Relaxed structures: R-3m MgAl2Se4(0001) on P42/mnm SnO2(100)

5 cells of MgAl2Se4(0001) on 4 of SnO2(100), with [10-10] along [001]; the film is strained by −1.9% and −4.5% in the plane and +2.1% along its normal. The learned potential PET-MAD placed the film on the substrate, for up to three pairs of terminations. DFT then relaxed up to 6 Å on each side of the interface, with the rest of the substrate held and the rest of the film rigid, and the same atoms of each slab alone.

The interface (20 Al, 10 Mg, 64 O, 40 Se and 32 Sn atoms), relaxed in r2SCAN+rVV10:
166
Lattice="-6.4097 0 0 -3.2048 -9.5039 0 0 0 57.6" pbc="T T F"
O -6.411 -7.779 6.69
O -3.206 -7.779 6.69
O -6.411 -3.027 6.69
O -3.206 -3.027 6.69
Sn -8.013 -7.183 7.725
Sn -4.808 -7.183 7.725
Sn -4.808 -2.431 7.725
Sn -1.603 -2.431 7.725
O -6.41 -6.079 8.584
O -3.205 -6.079 8.584
O -6.41 -1.327 8.584
O -3.205 -1.327 8.584
O -8.013 -8.531 9.242
O -4.809 -8.531 9.242
O -4.809 -3.779 9.242
O -1.604 -3.779 9.242
Sn -6.411 -9.499 10.126
Sn -3.206 -9.499 10.126
Sn -6.411 -4.747 10.126
Sn -3.206 -4.747 10.126
O -8.013 -5.681 11.034
O -4.809 -5.681 11.034
O -4.809 -0.93 11.034
O -1.604 -0.93 11.034
O -6.41 -8.053 11.585
O -3.205 -8.053 11.585
O -6.41 -3.301 11.585
O -3.205 -3.301 11.585
Sn -8.012 -7.128 12.498
Sn -4.807 -7.128 12.498
Sn -4.807 -2.376 12.498
Sn -1.602 -2.376 12.498
O -6.41 -6.204 13.422
O -3.205 -6.204 13.422
O -6.41 -1.452 13.422
O -3.205 -1.452 13.422
O -8.012 -8.58 13.951
O -4.807 -8.58 13.951
O -4.807 -3.828 13.951
O -1.602 -3.828 13.951
Sn -6.41 -4.752 14.874
Sn -3.205 -4.752 14.874
Sn -3.205 0 14.874
Sn 0 0 14.874
O -8.012 -5.676 15.798
O -4.807 -5.676 15.798
O -4.807 -0.923 15.798
O -1.602 -0.923 15.798
O -6.41 -8.052 16.327
O -3.205 -8.052 16.327
O -6.41 -3.3 16.327
O -3.205 -3.3 16.327
Sn -8.012 -7.128 17.25
Sn -4.807 -7.128 17.25
Sn -4.807 -2.376 17.25
Sn -1.602 -2.376 17.25
O -6.41 -6.204 18.174
O -3.205 -6.204 18.174
O -6.41 -1.452 18.174
O -3.205 -1.452 18.174
O -8.012 -8.58 18.703
O -4.807 -8.58 18.703
O -4.807 -3.828 18.703
O -1.602 -3.828 18.703
Sn -6.41 -4.752 19.626
Sn -3.205 -4.752 19.626
Sn -3.205 0 19.626
Sn 0 0 19.626
O -8.012 -5.677 20.545
O -4.808 -5.677 20.545
O -4.807 -0.925 20.545
O -1.603 -0.926 20.545
O -6.408 -8.065 21.099
O -3.204 -8.065 21.098
O -6.409 -3.313 21.098
O -3.205 -3.315 21.1
Sn -8.011 -7.123 21.995
Sn -4.806 -7.123 21.996
Sn -4.807 -2.371 21.996
Sn -1.602 -2.372 21.996
O -6.408 -6.156 22.891
O -3.203 -6.151 22.883
O -6.409 -1.403 22.888
O -3.204 -1.402 22.889
O -8.014 -8.446 23.552
O -4.804 -8.446 23.552
O -4.808 -3.693 23.554
O -1.598 -3.694 23.553
Sn -6.408 -4.811 24.397
Sn -3.204 -4.804 24.386
Sn -6.409 -0.059 24.391
Sn -3.204 -0.051 24.392
O -8.018 -5.423 25.43
O -4.799 -5.428 25.427
O -4.804 -0.672 25.429
O -1.605 -0.672 25.43
Se -3.2 -2.9 28.032
Se -6.403 -8.581 28.054
Se -3.191 -6.714 28.051
Se -6.391 -4.775 28.104
Se -6.387 -1.001 28.103
Al -2.15 -4.799 29.15
Al -2.143 -0.996 29.141
Al -8.553 -8.594 29.176
Al -5.335 -6.693 29.161
Al -5.333 -2.888 29.19
Se -5.422 -6.696 31.448
Se -2.223 -4.794 31.44
Se -2.225 -0.993 31.432
Se -8.625 -8.594 31.461
Se -5.417 -2.893 31.472
Mg -6.464 -8.594 32.925
Mg -3.259 -6.693 32.925
Mg -6.464 -4.793 32.925
Mg -3.259 -2.892 32.925
Mg -6.464 -0.991 32.925
Se -4.303 -8.595 34.398
Se -7.508 -6.694 34.398
Se -4.303 -4.794 34.398
Se -1.098 -2.893 34.398
Se -4.303 -0.992 34.398
Al -4.336 -8.594 36.678
Al -7.541 -6.693 36.678
Al -4.336 -4.792 36.678
Al -1.131 -2.892 36.678
Al -4.336 -0.991 36.678
Se -6.491 -8.594 37.787
Se -3.286 -6.693 37.787
Se -6.491 -4.793 37.787
Se -3.286 -2.892 37.787
Se -6.491 -0.991 37.787
Se -4.296 -8.595 41.19
Se -7.501 -6.694 41.19
Se -4.296 -4.793 41.19
Se -1.091 -2.892 41.19
Se -4.296 -0.991 41.19
Al -6.45 -8.595 42.299
Al -3.245 -6.694 42.299
Al -6.45 -4.793 42.299
Al -3.245 -2.893 42.299
Al -6.45 -0.992 42.299
Se -6.49 -8.594 44.579
Se -3.285 -6.693 44.579
Se -6.49 -4.792 44.579
Se -3.285 -2.891 44.579
Se -6.49 -0.991 44.579
Mg -4.327 -8.594 46.053
Mg -7.532 -6.693 46.053
Mg -4.327 -4.793 46.053
Mg -1.123 -2.892 46.053
Mg -4.327 -0.991 46.053
Se -8.576 -8.596 47.523
Se -5.371 -6.696 47.523
Se -2.167 -4.795 47.523
Se -5.371 -2.894 47.523
Se -2.167 -0.993 47.523
Al -8.647 -8.613 49.8
Al -5.442 -6.712 49.8
Al -2.237 -4.812 49.8
Al -5.442 -2.911 49.8
Al -2.237 -1.01 49.8
Se -4.392 -8.613 50.913
Se -7.597 -6.712 50.913
Se -4.392 -4.811 50.913
Se -1.187 -2.911 50.913
Se -4.392 -1.01 50.913

The strained slab of R-3m MgAl2Se4(0001) alone (20 Al, 10 Mg and 40 Se atoms), relaxed in r2SCAN+rVV10:
70
Lattice="-6.4097 0 0 -3.2048 -9.5039 0 0 0 36" pbc="T T F"
Se -6.388 -8.603 6.577
Se -3.183 -6.702 6.577
Se -6.386 -4.803 6.575
Se -3.183 -2.901 6.577
Se -6.389 -1 6.576
Al -8.543 -8.604 7.689
Al -5.337 -6.703 7.69
Al -2.131 -4.803 7.687
Al -5.338 -2.902 7.687
Al -2.133 -1.002 7.69
Se -8.633 -8.594 9.965
Se -5.428 -6.693 9.966
Se -2.224 -4.792 9.964
Se -5.429 -2.892 9.963
Se -2.223 -0.992 9.966
Mg -6.473 -8.592 11.437
Mg -3.268 -6.691 11.437
Mg -6.473 -4.79 11.437
Mg -3.268 -2.889 11.437
Mg -6.473 -0.989 11.437
Se -4.312 -8.593 12.909
Se -7.517 -6.692 12.909
Se -4.312 -4.791 12.909
Se -1.107 -2.89 12.909
Se -4.312 -0.99 12.909
Al -4.345 -8.591 15.189
Al -7.549 -6.691 15.189
Al -4.345 -4.79 15.189
Al -1.14 -2.889 15.189
Al -4.345 -0.988 15.189
Se -6.5 -8.592 16.298
Se -3.295 -6.691 16.298
Se -6.5 -4.79 16.298
Se -3.295 -2.889 16.298
Se -6.5 -0.989 16.298
Se -4.304 -8.592 19.701
Se -7.509 -6.691 19.701
Se -4.304 -4.791 19.701
Se -1.099 -2.89 19.701
Se -4.304 -0.989 19.701
Al -6.458 -8.593 20.81
Al -3.253 -6.692 20.81
Al -6.458 -4.791 20.81
Al -3.253 -2.89 20.81
Al -6.458 -0.989 20.81
Se -6.498 -8.591 23.09
Se -3.293 -6.691 23.09
Se -6.498 -4.79 23.09
Se -3.293 -2.889 23.09
Se -6.498 -0.988 23.09
Mg -4.336 -8.592 24.564
Mg -7.541 -6.691 24.564
Mg -4.336 -4.79 24.564
Mg -1.131 -2.889 24.564
Mg -4.336 -0.989 24.564
Se -8.585 -8.594 26.034
Se -5.38 -6.693 26.034
Se -2.175 -4.792 26.034
Se -5.38 -2.892 26.034
Se -2.175 -0.991 26.034
Al -8.655 -8.611 28.312
Al -5.45 -6.71 28.312
Al -2.246 -4.809 28.312
Al -5.45 -2.909 28.312
Al -2.246 -1.008 28.312
Se -4.401 -8.611 29.424
Se -7.606 -6.71 29.424
Se -4.401 -4.809 29.424
Se -1.196 -2.908 29.424
Se -4.401 -1.008 29.424
